Relaxed structures from a DFT study of gaseous SF2Cl; name: chlorodifluorosulfur

They can include metastable forms and fragments. An ion may have rearranged or come apart. Learned potentials proposed many of the starting structures.

The neutral form of SF2Cl (1 Cl, 2 F and 1 S atoms, doublet), relaxed in ωB97X-D3(BJ):
4
pbc="F F F"
S -0.009 -0.268 0.396
F 1.463 -0.974 0.153
F -0.229 -0.238 -1.164
Cl -1.225 1.48 0.616

The cation of SF2Cl (1 Cl, 2 F and 1 S atoms, charge +1, singlet), relaxed in ωB97X-D3(BJ):
4
pbc="F F F"
S 0.05 0.01 -0.568
F 0.407 1.338 0.091
F 1.095 -0.868 0.112
Cl -1.552 -0.481 0.365

The anion of SF2Cl (1 Cl, 2 F and 1 S atoms, charge -1, singlet), relaxed in ωB97X-D3(BJ):
4
pbc="F F F"
S 0.236 -0.043 0.401
F 1.496 -1.228 0.269
F -0.17 -0.327 -1.146
Cl -1.562 1.598 0.477
